Relaxed structures from a DFT study of the reaction GeH3Cl(g) → GeH3* + Cl* (dissociative adsorption) at two bonded surface atoms (bare Si and bare Si) on otherwise H-covered Si(110)

They can include metastable forms and reference structures, such as a clean host or a free molecule. Learned potentials proposed many of the starting structures, and made any amorphous part.

A slab (ClGeH25Si60), relaxed in r2SCAN+rVV10 with the first 24 atoms held:
87
Lattice="11.5311 0 0 0 10.8716 0 0 0 27.5" pbc="T T F"
H 0 0.499 6
H 3.844 0.499 6
H 7.687 0.499 6
H 1.922 3.578 6
H 5.766 3.578 6
H 9.609 3.578 6
H 0 5.934 6
H 3.844 5.934 6
H 7.687 5.934 6
H 1.922 9.014 6
H 5.766 9.014 6
H 9.609 9.014 6
Si 0 1.359 7.217
Si 3.844 1.359 7.217
Si 7.687 1.359 7.217
Si 1.922 2.718 7.217
Si 5.766 2.718 7.217
Si 9.609 2.718 7.217
Si 0 6.795 7.217
Si 3.844 6.795 7.217
Si 7.687 6.795 7.217
Si 1.922 8.154 7.217
Si 5.766 8.154 7.217
Si 9.609 8.154 7.217
Si 3.842 0.003 9.137
Si 1.923 4.073 9.13
Si 5.765 4.084 9.123
Si 9.613 4.079 9.131
Si 0.006 5.438 9.133
Si 3.84 5.436 9.129
Si 7.69 5.436 9.131
Si 1.922 9.515 9.13
Si 5.761 9.514 9.131
Si 9.609 9.513 9.129
Si 0 10.871 9.13
Si 7.686 10.867 9.124
Si 7.688 1.355 11.04
Si 1.928 2.713 11.047
Si 5.756 2.702 11.028
Si 9.613 2.711 11.044
Si 3.836 6.805 11.041
Si 7.682 6.799 11.048
Si 9.612 8.149 11.044
Si 3.841 1.338 11.078
Si 0.006 1.354 11.05
Si 0.007 6.799 11.054
Si 1.925 8.175 11.062
Si 5.759 8.158 11.054
Si 5.748 4.106 12.935
Si 7.694 10.843 12.941
Si 0.011 0.006 12.979
Si 1.912 4.054 12.974
Si 9.608 4.07 12.961
Si 0.002 5.428 12.967
Si 3.814 5.438 12.951
Si 7.694 5.43 12.964
Si 1.952 9.54 12.989
Si 5.754 9.512 12.98
Si 9.63 9.507 12.961
Si 3.875 0.058 13.063
Si 5.592 2.418 14.546
Si 7.664 1.356 14.846
Si 0.004 1.387 14.882
Si 1.986 2.661 14.862
Si 9.589 2.709 14.874
Si 0.005 6.796 14.875
Si 3.84 6.803 14.862
Si 7.699 6.8 14.869
Si 5.773 8.135 14.89
Si 9.619 8.144 14.872
Si 1.92 8.151 14.886
Si 3.783 1.143 15.2
H 5.767 3.78 15.905
H 7.594 0.478 16.05
H 11.52 0.502 16.088
H 1.922 3.57 16.053
H 9.558 3.584 16.085
H 0.003 5.929 16.093
H 3.823 5.904 16.067
H 7.729 5.919 16.079
H 1.92 8.993 16.12
H 5.775 8.987 16.116
H 9.607 9.016 16.087
Ge 5.503 3.987 17.451
H 4.122 3.449 17.77
H 5.791 5.431 17.821
Cl 6.97 2.751 18.401

A slab (ClGeH25Si60), relaxed in r2SCAN+rVV10 with the first 24 atoms held:
87
Lattice="11.5311 0 0 0 10.8716 0 0 0 27.5" pbc="T T F"
H 0 0.499 6
H 3.844 0.499 6
H 7.687 0.499 6
H 1.922 3.578 6
H 5.766 3.578 6
H 9.609 3.578 6
H 0 5.934 6
H 3.844 5.934 6
H 7.687 5.934 6
H 1.922 9.014 6
H 5.766 9.014 6
H 9.609 9.014 6
Si 0 1.359 7.217
Si 3.844 1.359 7.217
Si 7.687 1.359 7.217
Si 1.922 2.718 7.217
Si 5.766 2.718 7.217
Si 9.609 2.718 7.217
Si 0 6.795 7.217
Si 3.844 6.795 7.217
Si 7.687 6.795 7.217
Si 1.922 8.154 7.217
Si 5.766 8.154 7.217
Si 9.609 8.154 7.217
Si 0 0 9.129
Si 3.843 0.004 9.139
Si 1.924 4.072 9.129
Si 5.764 4.082 9.127
Si 9.612 4.078 9.13
Si 0.006 5.436 9.132
Si 3.84 5.436 9.129
Si 7.689 5.435 9.13
Si 1.923 9.516 9.13
Si 5.761 9.515 9.13
Si 9.61 9.515 9.128
Si 7.685 10.868 9.124
Si 7.689 1.356 11.041
Si 1.928 2.714 11.046
Si 5.757 2.706 11.039
Si 9.613 2.712 11.045
Si 3.836 6.805 11.04
Si 7.683 6.801 11.043
Si 9.614 8.147 11.039
Si 3.84 1.34 11.083
Si 0.006 1.354 11.051
Si 0.007 6.797 11.051
Si 1.924 8.173 11.06
Si 5.758 8.158 11.051
Si 5.75 4.128 12.935
Si 7.698 10.828 12.931
Si 0.009 0 12.976
Si 1.913 4.06 12.969
Si 9.608 4.076 12.958
Si 0.002 5.433 12.966
Si 3.811 5.45 12.958
Si 7.699 5.443 12.963
Si 1.949 9.531 12.99
Si 5.753 9.507 12.978
Si 9.632 9.496 12.959
Si 3.869 0.046 13.061
Si 5.609 2.442 14.546
Si 7.671 1.347 14.819
Si 0.004 1.383 14.876
Si 1.977 2.667 14.853
Si 9.59 2.707 14.864
Si 0.006 6.796 14.879
Si 3.844 6.804 14.879
Si 7.695 6.799 14.877
Si 1.922 8.148 14.892
Si 5.773 8.137 14.89
Si 9.617 8.14 14.876
Si 3.786 1.16 15.177
H 5.81 3.643 15.94
H 7.587 0.503 16.05
H 1.899 3.576 16.044
H 11.52 0.506 16.087
H 9.543 3.568 16.087
H 0.002 5.922 16.092
H 3.846 5.906 16.079
H 7.707 5.906 16.076
H 1.913 9.002 16.118
H 5.778 9 16.109
H 9.611 9.021 16.084
Ge 5.35 3.317 17.442
H 3.838 3.339 17.483
H 6.071 2.06 17.88
Cl 6.113 4.987 18.564

A slab (ClGeH25Si60), relaxed in r2SCAN+rVV10 with the first 24 atoms held:
87
Lattice="11.5311 0 0 0 10.8716 0 0 0 27.5" pbc="T T F"
H 0 0.499 6
H 3.844 0.499 6
H 7.687 0.499 6
H 1.922 3.578 6
H 5.766 3.578 6
H 9.609 3.578 6
H 0 5.934 6
H 3.844 5.934 6
H 7.687 5.934 6
H 1.922 9.014 6
H 5.766 9.014 6
H 9.609 9.014 6
Si 0 1.359 7.217
Si 3.844 1.359 7.217
Si 7.687 1.359 7.217
Si 1.922 2.718 7.217
Si 5.766 2.718 7.217
Si 9.609 2.718 7.217
Si 0 6.795 7.217
Si 3.844 6.795 7.217
Si 7.687 6.795 7.217
Si 1.922 8.154 7.217
Si 5.766 8.154 7.217
Si 9.609 8.154 7.217
Si 0 0 9.13
Si 3.843 0.004 9.135
Si 1.924 4.074 9.129
Si 5.765 4.081 9.131
Si 9.61 4.079 9.129
Si 0.005 5.433 9.129
Si 3.841 5.435 9.13
Si 7.688 5.435 9.131
Si 1.923 9.516 9.129
Si 5.761 9.514 9.13
Si 9.609 9.514 9.128
Si 7.684 10.869 9.126
Si 0.005 1.364 11.046
Si 7.686 1.361 11.041
Si 1.928 2.72 11.05
Si 5.756 2.713 11.05
Si 9.61 2.716 11.044
Si 0.007 6.792 11.048
Si 3.837 6.798 11.046
Si 7.682 6.795 11.05
Si 9.614 8.143 11.038
Si 5.759 8.153 11.048
Si 3.841 1.346 11.07
Si 1.922 8.165 11.053
Si 9.633 9.506 12.948
Si 7.695 10.829 12.926
Si 0.008 0.01 12.968
Si 3.859 0.045 13.034
Si 1.918 4.058 12.982
Si 5.75 4.107 12.971
Si 9.609 4.078 12.962
Si 0.005 5.43 12.968
Si 3.817 5.446 12.972
Si 7.693 5.438 12.975
Si 1.941 9.538 12.967
Si 5.748 9.512 12.965
Si 5.614 2.44 14.615
Si 7.678 1.339 14.818
Si 0.011 1.385 14.876
Si 1.997 2.653 14.862
Si 9.594 2.704 14.863
Si 0.005 6.807 14.87
Si 3.829 6.827 14.877
Si 7.696 6.822 14.872
Si 1.913 8.171 14.874
Si 5.766 8.152 14.882
Si 9.62 8.156 14.865
Si 3.787 1.123 15.146
H 7.622 0.488 16.048
H 11.517 0.5 16.083
H 1.948 3.548 16.067
H 9.549 3.565 16.087
H 0.005 5.944 16.092
H 3.804 5.959 16.095
H 7.726 5.959 16.094
H 1.898 9.025 16.101
H 5.778 9.018 16.101
H 9.617 9.035 16.076
Cl 5.822 3.781 16.687
H 5.794 1.058 17.954
H 3.602 2.384 18.169
Ge 5.109 2.368 18.261
H 5.655 3.085 19.487
